Relaxed structures from a DFT study of these cases:
- RuO4 adsorbed on 4H-SiC(0001), with one OH on each top Si atom
- the reaction O-H* + RuO4 → O-RuO3(OH)* on 4H-SiC(0001), with one OH on each top Si atom

They can include metastable forms and reference structures, such as a clean host or a free molecule. Learned potentials proposed many of the starting structures, and made any amorphous part.

A slab (C48H24O16RuSi48), relaxed in r2SCAN+rVV10 with the first 36 atoms held:
137
Lattice="10.6518 0 0 -5.3259 9.2248 0 0 0 27.5" pbc="T T F"
H 0 0 6
H 5.326 0 6
H 2.663 1.538 6
H 7.989 1.538 6
H 0 3.075 6
H 5.326 3.075 6
H -2.663 4.613 6
H 2.663 4.613 6
H 0 6.15 6
H 5.326 6.15 6
H -2.663 7.688 6
H 2.663 7.688 6
C 0 0 7.098
C 5.326 0 7.098
C 2.663 1.537 7.098
C 7.989 1.537 7.098
C 0 3.075 7.098
C 5.326 3.075 7.098
C -2.663 4.612 7.098
C 2.663 4.612 7.098
C 0 6.15 7.098
C 5.326 6.15 7.098
C -2.663 7.687 7.098
C 2.663 7.687 7.098
Si 3.551 0 7.729
Si 8.876 0 7.729
Si 0.888 1.537 7.729
Si 6.214 1.537 7.729
Si -1.775 3.075 7.729
Si 3.551 3.075 7.729
Si 0.888 4.612 7.729
Si 6.214 4.612 7.729
Si -1.775 6.15 7.729
Si 3.551 6.15 7.729
Si -4.438 7.687 7.729
Si 0.888 7.687 7.729
C 3.551 0.001 9.617
C 8.876 0.001 9.617
C 0.888 1.536 9.617
C 6.214 1.536 9.617
C -1.775 3.076 9.617
C 3.551 3.076 9.617
C 0.888 4.611 9.617
C 6.214 4.611 9.616
C -1.775 6.151 9.617
C 3.551 6.151 9.617
C -4.438 7.686 9.616
C 0.888 7.686 9.617
Si 2.663 1.539 10.246
Si 7.989 1.539 10.246
Si 0 3.073 10.246
Si 5.326 3.073 10.245
Si -2.663 4.614 10.246
Si 2.663 4.614 10.247
Si 0.001 6.148 10.247
Si 5.326 6.149 10.246
Si -2.663 7.689 10.245
Si 2.663 7.688 10.248
Si 0.001 9.223 10.246
Si 5.326 9.223 10.246
C 2.663 1.542 12.128
C 7.989 1.541 12.13
C 0.001 3.07 12.129
C 5.327 3.071 12.128
C -2.663 4.617 12.128
C 2.663 4.617 12.131
C 0.001 6.146 12.13
C 5.327 6.146 12.128
C -2.663 7.692 12.128
C 2.663 7.691 12.132
C 0.001 9.221 12.129
C 5.326 9.22 12.129
Si 1.775 0.006 12.763
Si 7.102 0.006 12.766
Si 4.438 1.532 12.763
Si 9.765 1.531 12.765
Si 1.776 3.081 12.764
Si 7.102 3.081 12.763
Si -0.887 4.606 12.763
Si 4.44 4.607 12.763
Si -3.55 6.156 12.763
Si 1.775 6.156 12.77
Si -0.888 7.682 12.762
Si 4.438 7.681 12.766
C 1.781 0.016 14.654
C 7.107 0.016 14.658
C 4.443 1.523 14.653
C 9.77 1.521 14.657
C 1.781 3.091 14.656
C 7.107 3.091 14.655
C -0.882 4.595 14.653
C 4.446 4.597 14.652
C -3.544 6.167 14.654
C 1.78 6.165 14.668
C -0.882 7.672 14.652
C 4.443 7.67 14.657
Si 2.675 1.555 15.264
Si 8.002 1.557 15.267
Si 0.013 3.056 15.264
Si 5.339 3.056 15.264
Si -2.651 4.631 15.261
Si 2.68 4.627 15.266
Si 0.008 6.132 15.265
Si 5.34 6.13 15.265
Si -2.65 7.707 15.264
Si 2.676 7.707 15.273
Si -5.313 9.205 15.265
Si 0.011 9.208 15.261
O 2.778 1.619 16.913
O 8.108 1.632 16.915
O 0.122 2.987 16.914
O 5.448 2.98 16.911
O -2.537 4.707 16.91
O 2.833 4.671 16.908
O 0.047 6.052 16.919
O 5.447 6.053 16.912
O -2.548 7.779 16.912
O 2.789 7.781 16.92
O -5.208 9.129 16.914
O 0.112 9.141 16.907
H 1.973 1.964 17.33
H 7.303 1.981 17.33
H -0.679 2.634 17.331
H 4.643 2.638 17.328
H 7.326 5.08 17.333
H -0.782 5.672 17.263
H 4.652 5.677 17.323
H -3.35 8.134 17.326
H -0.69 8.791 17.327
H 4.644 8.762 17.324
H 2.034 4.888 17.409
H 2.007 8.155 17.356
O 1.407 5.092 19.435
O 1.006 7.829 19.383
O -1.159 6.119 19.553
Ru 0.448 6.362 19.991
O 0.543 6.408 21.668

A slab (C48H24O16RuSi48), relaxed in r2SCAN+rVV10 with the first 36 atoms held:
137
Lattice="10.6518 0 0 -5.3259 9.2248 0 0 0 27.5" pbc="T T F"
H 0 0 6
H 5.326 0 6
H 2.663 1.538 6
H 7.989 1.538 6
H 0 3.075 6
H 5.326 3.075 6
H -2.663 4.613 6
H 2.663 4.613 6
H 0 6.15 6
H 5.326 6.15 6
H -2.663 7.688 6
H 2.663 7.688 6
C 0 0 7.098
C 5.326 0 7.098
C 2.663 1.537 7.098
C 7.989 1.537 7.098
C 0 3.075 7.098
C 5.326 3.075 7.098
C -2.663 4.612 7.098
C 2.663 4.612 7.098
C 0 6.15 7.098
C 5.326 6.15 7.098
C -2.663 7.687 7.098
C 2.663 7.687 7.098
Si 3.551 0 7.729
Si 8.876 0 7.729
Si 0.888 1.537 7.729
Si 6.214 1.537 7.729
Si -1.775 3.075 7.729
Si 3.551 3.075 7.729
Si 0.888 4.612 7.729
Si 6.214 4.612 7.729
Si -1.775 6.15 7.729
Si 3.551 6.15 7.729
Si -4.438 7.687 7.729
Si 0.888 7.687 7.729
C 3.551 0.002 9.617
C 8.877 0.001 9.617
C 0.888 1.537 9.617
C 6.214 1.536 9.617
C -1.775 3.076 9.617
C 3.551 3.076 9.616
C 0.888 4.611 9.617
C 6.214 4.611 9.617
C -1.775 6.151 9.617
C 3.551 6.151 9.616
C -4.438 7.687 9.617
C 0.888 7.686 9.617
Si 2.663 1.539 10.246
Si 7.99 1.539 10.246
Si 0 3.074 10.248
Si 5.326 3.073 10.245
Si -2.662 4.614 10.247
Si 2.663 4.614 10.246
Si 0 6.148 10.247
Si 5.326 6.149 10.245
Si -2.663 7.69 10.246
Si 2.663 7.689 10.246
Si -5.326 9.224 10.246
Si 0 9.223 10.246
C 2.663 1.543 12.129
C 7.99 1.542 12.129
C 0 3.072 12.132
C 5.326 3.071 12.128
C -2.662 4.617 12.13
C 2.664 4.617 12.128
C 0 6.145 12.131
C 5.326 6.146 12.128
C -2.662 7.693 12.128
C 2.664 7.692 12.128
C 0 9.221 12.129
C 5.326 9.221 12.129
Si 1.776 0.007 12.764
Si 7.101 0.006 12.763
Si 4.438 1.532 12.763
Si 9.765 1.532 12.766
Si 1.776 3.082 12.765
Si 7.101 3.081 12.762
Si -0.888 4.607 12.77
Si 4.439 4.606 12.763
Si -3.55 6.157 12.762
Si 1.777 6.156 12.763
Si -0.887 7.682 12.764
Si 4.439 7.682 12.763
C 1.781 0.018 14.656
C 7.106 0.016 14.654
C 4.443 1.522 14.654
C 9.77 1.522 14.658
C 1.781 3.093 14.657
C 7.106 3.09 14.652
C -0.883 4.599 14.669
C 4.445 4.596 14.654
C -3.545 6.168 14.652
C 1.783 6.166 14.652
C -0.882 7.673 14.656
C 4.444 7.672 14.655
Si 2.676 1.558 15.265
Si 8 1.556 15.262
Si 0.013 3.056 15.273
Si 5.339 3.056 15.264
Si -2.656 4.631 15.264
Si 2.677 4.632 15.265
Si 0.017 6.137 15.266
Si 5.338 6.132 15.26
Si -2.65 7.707 15.262
Si 2.676 7.707 15.264
Si -5.313 9.206 15.266
Si 0.012 9.208 15.265
O 2.78 1.633 16.914
O 8.102 1.627 16.908
O 0.128 2.981 16.919
O 5.44 2.984 16.912
O -2.627 4.713 16.918
O 2.784 4.709 16.912
O 0.174 6.095 16.908
O 5.454 6.055 16.909
O -2.539 7.779 16.912
O 2.788 7.783 16.911
O -5.208 9.129 16.914
O 0.114 9.144 16.914
H 1.982 2.003 17.324
H 7.305 1.984 17.329
H 4.64 2.625 17.326
H 1.989 5.085 17.324
H 7.193 5.097 17.252
H 4.667 5.679 17.334
H -3.34 8.13 17.332
H 1.983 8.126 17.33
H -0.692 8.801 17.329
H 4.641 8.776 17.328
H -0.655 2.609 17.356
H -0.626 5.9 17.416
O -1.644 2.956 19.382
O -1.288 5.701 19.408
O 6.814 4.628 19.545
Ru -2.224 4.42 19.977
O -2.123 4.391 21.655

A slab (C48H24O16RuSi48), relaxed in r2SCAN+rVV10 with the first 36 atoms held:
137
Lattice="10.6518 0 0 -5.3259 9.2248 0 0 0 27.5" pbc="T T F"
H 0 0 6
H 5.326 0 6
H 2.663 1.538 6
H 7.989 1.538 6
H 0 3.075 6
H 5.326 3.075 6
H -2.663 4.613 6
H 2.663 4.613 6
H 0 6.15 6
H 5.326 6.15 6
H -2.663 7.688 6
H 2.663 7.688 6
C 0 0 7.098
C 5.326 0 7.098
C 2.663 1.537 7.098
C 7.989 1.537 7.098
C 0 3.075 7.098
C 5.326 3.075 7.098
C -2.663 4.612 7.098
C 2.663 4.612 7.098
C 0 6.15 7.098
C 5.326 6.15 7.098
C -2.663 7.687 7.098
C 2.663 7.687 7.098
Si 3.551 0 7.729
Si 8.876 0 7.729
Si 0.888 1.537 7.729
Si 6.214 1.537 7.729
Si -1.775 3.075 7.729
Si 3.551 3.075 7.729
Si 0.888 4.612 7.729
Si 6.214 4.612 7.729
Si -1.775 6.15 7.729
Si 3.551 6.15 7.729
Si -4.438 7.687 7.729
Si 0.888 7.687 7.729
C 3.551 0.001 9.617
C 8.877 0.001 9.616
C 0.888 1.536 9.617
C 6.214 1.536 9.617
C -1.775 3.076 9.617
C 3.551 3.076 9.617
C 0.888 4.612 9.617
C 6.214 4.611 9.617
C -1.775 6.151 9.617
C 3.551 6.151 9.616
C -4.437 7.686 9.617
C 0.888 7.686 9.617
Si 2.663 1.539 10.246
Si 7.989 1.539 10.245
Si 0 3.073 10.246
Si 5.326 3.073 10.246
Si -2.662 4.614 10.246
Si 2.663 4.614 10.246
Si 0 6.149 10.248
Si 5.326 6.148 10.245
Si -2.662 7.689 10.247
Si 2.663 7.688 10.246
Si -5.326 9.223 10.245
Si 0 9.222 10.247
C 2.664 1.542 12.129
C 7.99 1.541 12.128
C 0.001 3.071 12.13
C 5.326 3.07 12.128
C -2.662 4.616 12.129
C 2.663 4.617 12.13
C 0 6.147 12.132
C 5.326 6.145 12.128
C -2.662 7.691 12.13
C 2.664 7.691 12.128
C 0 9.219 12.131
C 5.326 9.22 12.128
Si 1.776 0.007 12.763
Si 7.103 0.005 12.762
Si 4.439 1.531 12.764
Si 9.765 1.531 12.763
Si 1.776 3.081 12.765
Si 7.101 3.08 12.762
Si -0.887 4.606 12.765
Si 4.438 4.606 12.763
Si -3.55 6.155 12.762
Si 1.775 6.156 12.766
Si -0.888 7.681 12.77
Si 4.439 7.681 12.763
C 1.781 0.017 14.653
C 7.109 0.015 14.651
C 4.444 1.521 14.656
C 9.77 1.521 14.655
C 1.782 3.091 14.658
C 7.106 3.089 14.653
C -0.881 4.596 14.657
C 4.444 4.596 14.654
C -3.545 6.164 14.652
C 1.78 6.167 14.658
C -0.883 7.672 14.669
C 4.445 7.67 14.654
Si 2.676 1.556 15.264
Si 8.002 1.556 15.264
Si 0.013 3.055 15.266
Si 5.338 3.057 15.264
Si -2.652 4.629 15.26
Si 2.676 4.632 15.266
Si 0.012 6.13 15.273
Si 5.339 6.13 15.263
Si -2.656 7.704 15.266
Si 2.677 7.707 15.265
Si -5.314 9.206 15.26
Si 0.017 9.21 15.265
O 2.788 1.623 16.914
O 8.112 1.633 16.911
O 0.116 2.98 16.914
O 5.439 2.993 16.913
O -2.55 4.696 16.906
O 2.781 4.708 16.914
O 0.122 6.054 16.92
O 5.44 6.058 16.912
O -2.623 7.784 16.92
O 2.783 7.785 16.912
O -5.199 9.129 16.909
O 0.175 9.167 16.907
H 1.987 1.973 17.334
H 7.308 1.977 17.328
H -0.688 2.627 17.327
H 4.634 2.645 17.327
H 1.982 5.076 17.325
H 7.305 5.056 17.326
H 4.64 5.697 17.325
H -3.452 8.169 17.259
H 1.99 8.166 17.321
H 4.665 8.755 17.333
H -0.658 5.671 17.351
H -0.621 8.952 17.414
O -1.68 6.009 19.374
O -1.24 8.741 19.421
O -3.818 7.751 19.562
Ru -2.211 7.484 19.985
O -2.102 7.435 21.662

A slab (C48H24O16RuSi48), relaxed in r2SCAN+rVV10 with the first 36 atoms held:
137
Lattice="10.6518 0 0 -5.3259 9.2248 0 0 0 27.5" pbc="T T F"
H 0 0 6
H 5.326 0 6
H 2.663 1.538 6
H 7.989 1.538 6
H 0 3.075 6
H 5.326 3.075 6
H -2.663 4.613 6
H 2.663 4.613 6
H 0 6.15 6
H 5.326 6.15 6
H -2.663 7.688 6
H 2.663 7.688 6
C 0 0 7.098
C 5.326 0 7.098
C 2.663 1.537 7.098
C 7.989 1.537 7.098
C 0 3.075 7.098
C 5.326 3.075 7.098
C -2.663 4.612 7.098
C 2.663 4.612 7.098
C 0 6.15 7.098
C 5.326 6.15 7.098
C -2.663 7.687 7.098
C 2.663 7.687 7.098
Si 3.551 0 7.729
Si 8.876 0 7.729
Si 0.888 1.537 7.729
Si 6.214 1.537 7.729
Si -1.775 3.075 7.729
Si 3.551 3.075 7.729
Si 0.888 4.612 7.729
Si 6.214 4.612 7.729
Si -1.775 6.15 7.729
Si 3.551 6.15 7.729
Si -4.438 7.687 7.729
Si 0.888 7.687 7.729
C 3.551 0.001 9.617
C 8.877 0.001 9.617
C 0.888 1.537 9.617
C 6.214 1.536 9.617
C -1.775 3.076 9.617
C 3.551 3.076 9.616
C 0.888 4.611 9.617
C 6.214 4.611 9.617
C -1.775 6.151 9.617
C 3.551 6.151 9.616
C -4.438 7.686 9.617
C 0.888 7.686 9.617
Si 2.663 1.539 10.246
Si 7.99 1.539 10.246
Si 0 3.074 10.248
Si 5.326 3.073 10.245
Si -2.662 4.614 10.247
Si 2.663 4.614 10.246
Si 0 6.148 10.247
Si 5.326 6.148 10.245
Si -2.663 7.689 10.246
Si 2.663 7.689 10.246
Si -5.326 9.223 10.246
Si 0 9.223 10.246
C 2.663 1.542 12.129
C 7.99 1.541 12.129
C 0 3.072 12.132
C 5.326 3.07 12.128
C -2.662 4.617 12.13
C 2.664 4.616 12.128
C 0 6.145 12.131
C 5.326 6.145 12.128
C -2.662 7.692 12.129
C 2.664 7.691 12.128
C 0 9.22 12.128
C 5.327 9.221 12.13
Si 1.776 0.006 12.765
Si 7.101 0.005 12.763
Si 4.438 1.531 12.763
Si 9.765 1.531 12.766
Si 1.776 3.081 12.765
Si 7.101 3.08 12.762
Si -0.888 4.606 12.77
Si 4.439 4.606 12.762
Si -3.55 6.157 12.762
Si 1.777 6.155 12.763
Si -0.887 7.681 12.764
Si 4.439 7.681 12.763
C 1.782 0.017 14.657
C 7.106 0.015 14.653
C 4.444 1.521 14.653
C 9.77 1.521 14.658
C 1.781 3.092 14.657
C 7.106 3.09 14.651
C -0.883 4.597 14.669
C 4.445 4.596 14.654
C -3.545 6.167 14.652
C 1.783 6.166 14.653
C -0.882 7.672 14.656
C 4.445 7.671 14.654
Si 2.676 1.557 15.265
Si 8 1.555 15.262
Si 0.013 3.055 15.273
Si 5.339 3.055 15.262
Si -2.656 4.63 15.265
Si 2.677 4.632 15.265
Si 0.017 6.135 15.267
Si 5.338 6.131 15.26
Si -2.65 7.706 15.264
Si 2.676 7.706 15.264
Si -5.313 9.205 15.267
Si 0.013 9.207 15.264
O 2.782 1.633 16.914
O 8.098 1.625 16.908
O 0.13 2.981 16.919
O 5.44 2.981 16.911
O -2.622 4.709 16.919
O 2.785 4.71 16.913
O 0.17 6.091 16.909
O 5.452 6.055 16.91
O -2.541 7.775 16.913
O 2.79 7.785 16.911
O -5.208 9.128 16.914
O 0.115 9.143 16.913
H 1.983 2.002 17.324
H 7.298 1.985 17.323
H 4.639 2.622 17.323
H 1.99 5.085 17.324
H 7.201 5.093 17.259
H 4.663 5.682 17.333
H -3.342 8.129 17.33
H 1.989 8.137 17.328
H -0.688 8.794 17.33
H 4.641 8.774 17.327
H -0.651 2.61 17.359
H -0.629 5.88 17.413
O -1.616 2.958 19.386
O -1.293 5.707 19.414
O 6.826 4.607 19.564
Ru -2.208 4.414 19.988
O -2.097 4.382 21.665

A slab (C48H24O16RuSi48), relaxed in r2SCAN+rVV10 with the first 36 atoms held:
137
Lattice="10.6518 0 0 -5.3259 9.2248 0 0 0 27.5" pbc="T T F"
H 0 0 6
H 5.326 0 6
H 2.663 1.538 6
H 7.989 1.538 6
H 0 3.075 6
H 5.326 3.075 6
H -2.663 4.613 6
H 2.663 4.613 6
H 0 6.15 6
H 5.326 6.15 6
H -2.663 7.688 6
H 2.663 7.688 6
C 0 0 7.098
C 5.326 0 7.098
C 2.663 1.537 7.098
C 7.989 1.537 7.098
C 0 3.075 7.098
C 5.326 3.075 7.098
C -2.663 4.612 7.098
C 2.663 4.612 7.098
C 0 6.15 7.098
C 5.326 6.15 7.098
C -2.663 7.687 7.098
C 2.663 7.687 7.098
Si 3.551 0 7.729
Si 8.876 0 7.729
Si 0.888 1.537 7.729
Si 6.214 1.537 7.729
Si -1.775 3.075 7.729
Si 3.551 3.075 7.729
Si 0.888 4.612 7.729
Si 6.214 4.612 7.729
Si -1.775 6.15 7.729
Si 3.551 6.15 7.729
Si -4.438 7.687 7.729
Si 0.888 7.687 7.729
C 3.551 0.001 9.617
C 8.877 0.001 9.616
C 0.888 1.536 9.617
C 6.214 1.536 9.617
C -1.775 3.076 9.617
C 3.551 3.076 9.617
C 0.888 4.611 9.617
C 6.214 4.611 9.617
C -1.775 6.151 9.616
C 3.551 6.151 9.617
C -4.438 7.686 9.617
C 0.888 7.686 9.617
Si 2.663 1.539 10.246
Si 7.989 1.539 10.246
Si 0 3.073 10.246
Si 5.326 3.073 10.246
Si -2.663 4.614 10.246
Si 2.663 4.614 10.246
Si 0 6.148 10.246
Si 5.326 6.148 10.246
Si -2.663 7.688 10.246
Si 2.663 7.689 10.246
Si -5.326 9.223 10.246
Si 0 9.223 10.247
C 2.664 1.542 12.13
C 7.989 1.542 12.129
C 0.001 3.071 12.129
C 5.327 3.071 12.129
C -2.662 4.617 12.129
C 2.663 4.616 12.13
C 0 6.146 12.129
C 5.326 6.145 12.13
C -2.662 7.691 12.129
C 2.664 7.692 12.129
C 0 9.221 12.13
C 5.326 9.22 12.128
Si 1.775 0.005 12.762
Si 7.102 0.006 12.764
Si 4.439 1.532 12.765
Si 9.765 1.531 12.764
Si 1.775 3.081 12.766
Si 7.102 3.081 12.764
Si -0.887 4.607 12.764
Si 4.439 4.606 12.765
Si -3.55 6.155 12.764
Si 1.776 6.156 12.763
Si -0.887 7.681 12.764
Si 4.439 7.681 12.764
C 1.781 0.014 14.652
C 7.107 0.016 14.656
C 4.445 1.522 14.659
C 9.77 1.521 14.655
C 1.781 3.09 14.659
C 7.108 3.091 14.655
C -0.882 4.597 14.655
C 4.444 4.595 14.657
C -3.545 6.165 14.656
C 1.781 6.167 14.653
C -0.882 7.671 14.656
C 4.444 7.671 14.657
Si 2.676 1.552 15.263
Si 8.002 1.556 15.264
Si 0.011 3.057 15.267
Si 5.34 3.057 15.266
Si -2.65 4.631 15.265
Si 2.674 4.632 15.263
Si 0.013 6.131 15.263
Si 5.338 6.13 15.266
Si -2.651 7.704 15.265
Si 2.675 7.707 15.265
Si -5.312 9.206 15.262
Si 0.013 9.206 15.267
O 2.78 1.598 16.91
O 8.107 1.63 16.913
O 0.099 2.986 16.915
O 5.468 2.994 16.912
O -2.543 4.704 16.913
O 2.765 4.721 16.913
O 0.129 6.06 16.91
O 5.442 6.059 16.915
O -2.549 7.773 16.913
O 2.778 7.779 16.914
O -5.197 9.139 16.911
O 0.122 9.13 16.915
H 1.932 1.776 17.347
H 7.308 1.995 17.325
H -0.702 2.618 17.32
H 1.981 5.142 17.306
H 7.306 5.057 17.328
H -0.656 5.684 17.338
H 4.643 5.698 17.329
H -3.355 8.118 17.328
H 1.976 8.137 17.326
H -0.683 8.784 17.331
H 4.653 8.798 17.336
H 4.672 2.691 17.374
O 1.374 2.047 19.464
O 3.811 3.331 19.457
O 1.477 4.798 19.537
Ru 2.232 3.379 20.037
O 2.258 3.335 21.717

A slab (C48H24O16RuSi48), relaxed in r2SCAN+rVV10 with the first 36 atoms held:
137
Lattice="10.6518 0 0 -5.3259 9.2248 0 0 0 27.5" pbc="T T F"
H 0 0 6
H 5.326 0 6
H 2.663 1.538 6
H 7.989 1.538 6
H 0 3.075 6
H 5.326 3.075 6
H -2.663 4.613 6
H 2.663 4.613 6
H 0 6.15 6
H 5.326 6.15 6
H -2.663 7.688 6
H 2.663 7.688 6
C 0 0 7.098
C 5.326 0 7.098
C 2.663 1.537 7.098
C 7.989 1.537 7.098
C 0 3.075 7.098
C 5.326 3.075 7.098
C -2.663 4.612 7.098
C 2.663 4.612 7.098
C 0 6.15 7.098
C 5.326 6.15 7.098
C -2.663 7.687 7.098
C 2.663 7.687 7.098
Si 3.551 0 7.729
Si 8.876 0 7.729
Si 0.888 1.537 7.729
Si 6.214 1.537 7.729
Si -1.775 3.075 7.729
Si 3.551 3.075 7.729
Si 0.888 4.612 7.729
Si 6.214 4.612 7.729
Si -1.775 6.15 7.729
Si 3.551 6.15 7.729
Si -4.438 7.687 7.729
Si 0.888 7.687 7.729
C 3.552 0.001 9.615
C 8.879 0.001 9.617
C 0.888 1.536 9.617
C 6.217 1.538 9.614
C -1.773 3.076 9.616
C 3.551 3.074 9.615
C 0.889 4.61 9.615
C 6.214 4.614 9.616
C 3.552 6.15 9.617
C -1.774 6.153 9.615
C -4.438 7.687 9.617
C 0.892 7.686 9.615
Si 5.329 -0.001 10.243
Si 2.663 1.537 10.25
Si 7.993 1.539 10.248
Si 5.328 3.075 10.244
Si -2.661 4.615 10.244
Si 2.665 4.612 10.247
Si 0.003 6.149 10.244
Si -2.663 7.691 10.248
Si 2.668 7.688 10.25
Si 0.002 3.073 10.25
Si 5.326 6.151 10.252
Si -5.324 9.223 10.253
C 2.662 1.538 12.133
C 7.993 1.54 12.129
C 0.001 3.07 12.133
C 5.327 3.073 12.121
C -2.662 4.618 12.123
C 2.663 4.612 12.127
C 0.002 6.146 12.121
C 5.325 6.151 12.136
C -2.664 7.692 12.13
C 2.669 7.689 12.133
C -5.324 9.222 12.139
C 0.003 9.222 12.119
Si 1.774 0.003 12.786
Si 7.103 0.003 12.76
Si -0.883 1.53 12.781
Si 4.442 1.532 12.758
Si 1.777 3.077 12.773
Si 7.103 3.081 12.757
Si -0.887 4.61 12.761
Si 4.439 4.608 12.766
Si -3.549 6.155 12.767
Si 1.778 6.152 12.762
Si -0.884 7.685 12.757
Si 4.444 7.69 12.791
C 7.107 0.009 14.643
C 4.45 1.525 14.637
C 7.106 3.09 14.64
C -0.885 4.606 14.646
C 1.78 6.154 14.643
C -0.877 7.677 14.636
C 1.784 0.007 14.684
C 9.77 1.525 14.674
C 1.78 3.081 14.664
C 4.442 4.598 14.653
C -3.546 6.161 14.654
C 4.447 7.685 14.694
Si 7.991 1.551 15.246
Si 2.686 1.548 15.278
Si 0.006 3.07 15.272
Si 5.338 3.056 15.258
Si -2.653 4.625 15.261
Si 2.673 4.622 15.272
Si 0.012 6.138 15.257
Si 5.337 6.132 15.27
Si -2.642 7.691 15.274
Si 2.664 7.694 15.271
Si 0.012 9.209 15.257
Si -5.32 9.224 15.374
O 2.919 1.604 16.899
O 8.037 1.621 16.895
O 5.464 2.973 16.902
O 0.11 3.081 16.91
O -2.546 4.659 16.908
O 2.8 4.684 16.912
O 5.487 6.038 16.906
O 0.14 6.095 16.901
O -2.422 7.689 16.899
O 2.708 7.715 16.909
O 0.117 9.142 16.9
O 0.11 0.033 16.985
H 7.211 1.945 17.292
H 4.66 2.621 17.319
H 7.28 4.92 17.343
H -0.692 5.884 17.349
H 1.848 7.862 17.332
H -0.706 8.844 17.319
H -0.724 2.943 17.378
H 1.975 4.915 17.364
H 4.669 5.822 17.379
H 2.156 1.718 17.494
H -3.19 7.664 17.502
H 8.786 0.301 17.951
O 9.028 0.171 18.893
O 1.161 1.417 18.94
O -4.261 7.763 18.858
Ru 0.225 0.007 19.039
O 5.27 9.172 20.708

A slab (C48H24O12Si48), relaxed in r2SCAN+rVV10 with the first 36 atoms held:
132
Lattice="10.6518 0 0 -5.3259 9.2248 0 0 0 27.5" pbc="T T F"
H 0 0 6
H 5.326 0 6
H 2.663 1.538 6
H 7.989 1.538 6
H 0 3.075 6
H 5.326 3.075 6
H -2.663 4.613 6
H 2.663 4.613 6
H 0 6.15 6
H 5.326 6.15 6
H -2.663 7.688 6
H 2.663 7.688 6
C 0 0 7.098
C 5.326 0 7.098
C 2.663 1.537 7.098
C 7.989 1.537 7.098
C 0 3.075 7.098
C 5.326 3.075 7.098
C -2.663 4.612 7.098
C 2.663 4.612 7.098
C 0 6.15 7.098
C 5.326 6.15 7.098
C -2.663 7.687 7.098
C 2.663 7.687 7.098
Si 3.551 0 7.729
Si 8.876 0 7.729
Si 0.888 1.537 7.729
Si 6.214 1.537 7.729
Si -1.775 3.075 7.729
Si 3.551 3.075 7.729
Si 0.888 4.612 7.729
Si 6.214 4.612 7.729
Si -1.775 6.15 7.729
Si 3.551 6.15 7.729
Si -4.438 7.687 7.729
Si 0.888 7.687 7.729
C 3.549 0 9.613
C 8.875 0 9.617
C 0.886 1.536 9.616
C 6.212 1.538 9.617
C -1.775 3.076 9.616
C 3.552 3.078 9.616
C 0.889 4.611 9.618
C 6.214 4.615 9.62
C -1.772 6.149 9.615
C 3.551 6.15 9.618
C 0.89 7.686 9.619
C 6.213 7.686 9.617
Si 2.663 1.54 10.241
Si 7.988 1.539 10.242
Si 0 3.073 10.247
Si 5.327 3.077 10.245
Si -2.661 4.614 10.246
Si 2.664 4.614 10.25
Si 0.003 6.147 10.249
Si -2.662 7.685 10.241
Si -0.003 9.223 10.241
Si 5.324 9.222 10.247
Si 5.324 6.152 10.254
Si 2.667 7.686 10.25
C 2.663 1.542 12.116
C 7.987 1.539 12.126
C -0.001 3.072 12.13
C 5.328 3.077 12.13
C -2.66 4.616 12.132
C 2.665 4.615 12.135
C 0.004 6.145 12.134
C 5.322 6.153 12.143
C -2.663 7.684 12.117
C 2.67 7.688 12.138
C -0.006 9.22 12.123
C 5.325 9.222 12.127
Si 1.768 9.22 12.742
Si 1.777 0.001 12.75
Si -0.883 1.53 12.762
Si 4.434 1.536 12.752
Si 1.775 3.075 12.765
Si 7.104 3.083 12.754
Si -0.883 4.607 12.771
Si 4.439 4.611 12.774
Si -3.552 6.155 12.765
Si 1.78 6.153 12.774
Si -0.893 7.679 12.761
Si 4.446 7.697 12.8
C 1.789 0.004 14.607
C 4.442 1.533 14.638
C 1.765 9.223 14.631
C 9.758 1.529 14.652
C 1.772 3.074 14.651
C 7.112 3.088 14.664
C -0.88 4.604 14.667
C 4.446 4.601 14.674
C -3.55 6.158 14.651
C 1.788 6.156 14.674
C -0.89 7.669 14.654
C 4.452 7.702 14.715
Si 7.99 1.532 15.143
Si 2.667 1.527 15.247
Si -0.013 9.208 15.247
Si -0.003 3.06 15.284
Si 5.335 3.053 15.252
Si -2.647 4.64 15.277
Si 2.671 4.6 15.273
Si 0.011 6.136 15.272
Si 5.339 6.147 15.285
Si -2.668 7.709 15.253
Si 2.674 7.7 15.274
Si 0.054 0.031 15.377
O 0.251 0.24 16.938
O 2.76 1.499 16.893
O 7.815 1.473 16.934
O 5.517 2.896 16.91
O -0.016 3.011 16.923
O 2.81 4.608 16.919
O -2.585 4.698 16.921
O 0.118 6.091 16.92
O 5.485 6.059 16.927
O -2.625 7.774 16.903
O 2.648 7.849 16.935
O 0.065 9.171 16.898
H 1.928 1.116 17.249
H 6.946 1.913 17.191
H -0.002 2.068 17.219
H 7.839 0.531 17.25
H 7.285 5.119 17.313
H 1.833 7.506 17.334
H -3.459 8.135 17.266
H -0.775 8.903 17.302
H 4.71 2.598 17.358
H 1.987 4.433 17.396
H -0.673 5.741 17.358
H 4.664 5.871 17.402
